Relaxed surfaces of HfMgSc2As4 (I4/mmm)

Miller indices refer to the conventional cell with roughly a = 5.5 Å, c = 11.0 Å. A slab's termination, or an adsorbate's site, needn't be the most stable one. Unless it was free, the lattice is the bulk crystal's, which may come from another functional.

A (100) slab (16 As, 4 Hf, 4 Mg and 8 Sc atoms), relaxed in r2SCAN:
32
Lattice="5.457 0 0 0 11.0138 0 0 0 23.1855" pbc="T T F"
As 2.729 0 7.275
As 0 2.663 7.426
As 2.729 5.507 7.397
As 0 8.351 7.426
Sc 2.729 2.731 7.6
Sc 2.729 8.283 7.6
Hf 0 0 7.745
Mg 0 5.507 7.654
Mg 2.729 0 10.061
Hf 2.729 5.507 10.078
Sc 0 2.785 10.191
As 2.729 2.813 10.244
Sc 0 8.229 10.191
As 2.729 8.201 10.244
As 0 0 10.302
As 0 5.507 10.338
As 2.729 0 12.848
As 0 2.694 12.941
As 2.729 5.507 12.884
As 0 8.319 12.941
Sc 2.729 2.722 12.995
Sc 2.729 8.292 12.995
Hf 0 0 13.107
Mg 0 5.507 13.124
Hf 2.729 5.507 15.441
Mg 2.729 0 15.531
Sc 0 2.776 15.586
Sc 0 8.238 15.586
As 0 0 15.789
As 2.729 2.844 15.76
As 2.729 8.169 15.76
As 0 5.507 15.91

A (001) slab (12 As, 3 Hf, 3 Mg and 6 Sc atoms), relaxed in r2SCAN with the first 8 atoms held:
24
Lattice="5.457 0 0 0 5.457 0 0 0 28.8259" pbc="T T F"
Mg 0 0 13.007
As 2.729 0 13.007
As 0 2.729 13.007
Hf 2.729 2.729 13.007
As 2.729 2.729 15.702
As 0 0 15.819
Sc 2.729 0 15.76
Sc 0 2.729 15.76
As 2.729 0 7.399
As 0 2.729 7.399
Hf 0 0 7.638
Mg 2.729 2.729 7.641
As 0 0 10.198
Sc 2.729 0 10.239
Sc 0 2.729 10.239
As 2.729 2.729 10.337
Hf 0 0 18.516
As 2.729 0 18.497
As 0 2.729 18.497
Mg 2.729 2.729 18.76
Sc 2.729 0 21.145
Sc 0 2.729 21.145
As 0 0 21.237
As 2.729 2.729 21.564
